Relaxed structures from a DFT study of CH3 adsorbed on Co/Si-terminated CoSi2(110)

They can include metastable forms and reference structures, such as a clean host or a free molecule. Learned potentials proposed many of the starting structures, and made any amorphous part.

A slab (CCo30H3Si60), relaxed in rev-vdW-DF2 with the first 54 atoms held:
94
Lattice="11.3475 0 0 -3.7825 10.6985 0 0 0 22.5" pbc="T T F"
Co 0 0 6
Si 6.935 0.446 6
Si 9.456 1.337 6
Co 5.043 1.783 6
Si 0.63 2.229 6
Si 3.152 3.12 6
Co -1.261 3.566 6
Si 5.674 4.012 6
Si 8.195 4.904 6
Co 3.783 5.349 6
Si -0.63 5.795 6
Si 1.891 6.687 6
Co -2.522 7.132 6
Si 4.413 7.578 6
Si 6.935 8.47 6
Co 2.522 8.915 6
Si -1.891 9.361 6
Si 0.63 10.253 6
Si 1.261 0.446 7.891
Co 8.195 0.892 7.891
Si 3.783 1.337 7.891
Si 6.304 2.229 7.891
Co 1.891 2.675 7.891
Si 8.826 3.12 7.891
Si 0 4.012 7.891
Co 6.935 4.458 7.891
Si 2.522 4.904 7.891
Si 5.043 5.795 7.891
Co 0.63 6.241 7.891
Si 7.565 6.687 7.891
Si -1.261 7.578 7.891
Co 5.674 8.024 7.891
Si 1.261 8.47 7.891
Si 3.782 9.361 7.891
Co -0.63 9.807 7.891
Si 6.304 10.253 7.891
Co 0 0 9.783
Si 6.935 0.446 9.783
Si 9.456 1.337 9.783
Co 5.043 1.783 9.783
Si 0.63 2.229 9.783
Si 3.152 3.12 9.783
Co -1.261 3.566 9.783
Si 5.674 4.012 9.783
Si 8.195 4.904 9.783
Co 3.783 5.349 9.783
Si -0.63 5.795 9.783
Si 1.891 6.687 9.783
Co -2.522 7.132 9.783
Si 4.413 7.578 9.783
Si 6.935 8.47 9.783
Co 2.522 8.915 9.783
Si -1.891 9.361 9.783
Si 0.63 10.253 9.783
Co 8.198 0.895 11.606
Co 1.917 2.662 11.625
Co 0.617 6.246 11.625
Co -0.638 9.816 11.623
Si 1.247 0.448 11.701
Si 3.825 1.334 11.741
Si 6.285 2.211 11.725
Si 8.849 3.105 11.698
Si 0.014 3.999 11.685
Co 6.916 4.444 11.748
Si 2.504 4.896 11.662
Si 5.035 5.826 11.667
Si 7.567 6.695 11.684
Si -1.272 7.589 11.692
Co 5.677 8.043 11.654
Si 1.259 8.483 11.693
Si 3.765 9.36 11.69
Si 6.317 10.277 11.707
Si 8.319 4.947 13.448
Si 7.041 0.401 13.518
Co 3.743 5.349 13.492
Si 1.871 6.704 13.527
Si 4.371 7.563 13.519
Si 6.951 8.485 13.517
Co -0.001 0.03 13.578
Si 9.407 1.32 13.569
Si 0.712 2.246 13.559
Si 3.131 3.098 13.564
Co -1.216 3.546 13.56
Si 5.575 3.986 13.564
Si -0.596 5.803 13.551
Co -2.509 7.16 13.562
Co 2.498 8.936 13.569
Si -1.868 9.403 13.555
Si 0.55 10.212 13.563
Co 5.083 1.679 13.659
C 5.967 3.114 15.247
H 5.566 2.051 15.399
H 7.039 3.058 15.478
H 5.424 3.68 16.019

A slab (CCo30H3Si60), relaxed in rev-vdW-DF2 with the first 54 atoms held:
94
Lattice="11.3475 0 0 -3.7825 10.6985 0 0 0 22.5" pbc="T T F"
Co 0 0 6
Si 6.935 0.446 6
Si 9.456 1.337 6
Co 5.043 1.783 6
Si 0.63 2.229 6
Si 3.152 3.12 6
Co -1.261 3.566 6
Si 5.674 4.012 6
Si 8.195 4.904 6
Co 3.783 5.349 6
Si -0.63 5.795 6
Si 1.891 6.687 6
Co -2.522 7.132 6
Si 4.413 7.578 6
Si 6.935 8.47 6
Co 2.522 8.915 6
Si -1.891 9.361 6
Si 0.63 10.253 6
Si 1.261 0.446 7.891
Co 8.195 0.892 7.891
Si 3.783 1.337 7.891
Si 6.304 2.229 7.891
Co 1.891 2.675 7.891
Si 8.826 3.12 7.891
Si 0 4.012 7.891
Co 6.935 4.458 7.891
Si 2.522 4.904 7.891
Si 5.043 5.795 7.891
Co 0.63 6.241 7.891
Si 7.565 6.687 7.891
Si -1.261 7.578 7.891
Co 5.674 8.024 7.891
Si 1.261 8.47 7.891
Si 3.782 9.361 7.891
Co -0.63 9.807 7.891
Si 6.304 10.253 7.891
Co 0 0 9.783
Si 6.935 0.446 9.783
Si 9.456 1.337 9.783
Co 5.043 1.783 9.783
Si 0.63 2.229 9.783
Si 3.152 3.12 9.783
Co -1.261 3.566 9.783
Si 5.674 4.012 9.783
Si 8.195 4.904 9.783
Co 3.783 5.349 9.783
Si -0.63 5.795 9.783
Si 1.891 6.687 9.783
Co -2.522 7.132 9.783
Si 4.413 7.578 9.783
Si 6.935 8.47 9.783
Co 2.522 8.915 9.783
Si -1.891 9.361 9.783
Si 0.63 10.253 9.783
Co 1.877 2.684 11.622
Co 6.929 4.468 11.621
Co 0.624 6.231 11.619
Co 5.681 8.014 11.624
Si 1.262 0.451 11.684
Co 8.181 0.885 11.745
Si 3.761 1.338 11.663
Si 6.296 2.236 11.716
Si 8.816 3.143 11.681
Si -0.015 4.011 11.693
Si 2.531 4.911 11.697
Si 5.028 5.79 11.71
Si 7.58 6.691 11.707
Si -1.271 7.565 11.697
Si 1.253 8.452 11.665
Si 3.784 9.351 11.714
Co -0.623 9.802 11.656
Si 6.317 10.231 11.683
Si 9.603 1.392 13.397
Co 4.95 1.83 13.504
Si 5.69 4.031 13.546
Si 8.155 4.878 13.544
Si -0.597 5.827 13.55
Si 4.447 7.582 13.542
Si 6.914 8.462 13.541
Co 2.487 8.813 13.507
Si -1.881 9.338 13.519
Si 0.679 10.263 13.541
Si 6.861 0.418 13.646
Si 0.667 2.253 13.572
Si 3.079 3.144 13.553
Co -1.259 3.599 13.556
Co 3.768 5.351 13.583
Si 1.834 6.617 13.565
Co 8.829 7.12 13.58
Co -3.747 10.691 13.551
C 7.39 0.606 15.48
H 7.64 1.651 15.723
H 4.467 10.66 15.722
H 6.536 0.297 16.102
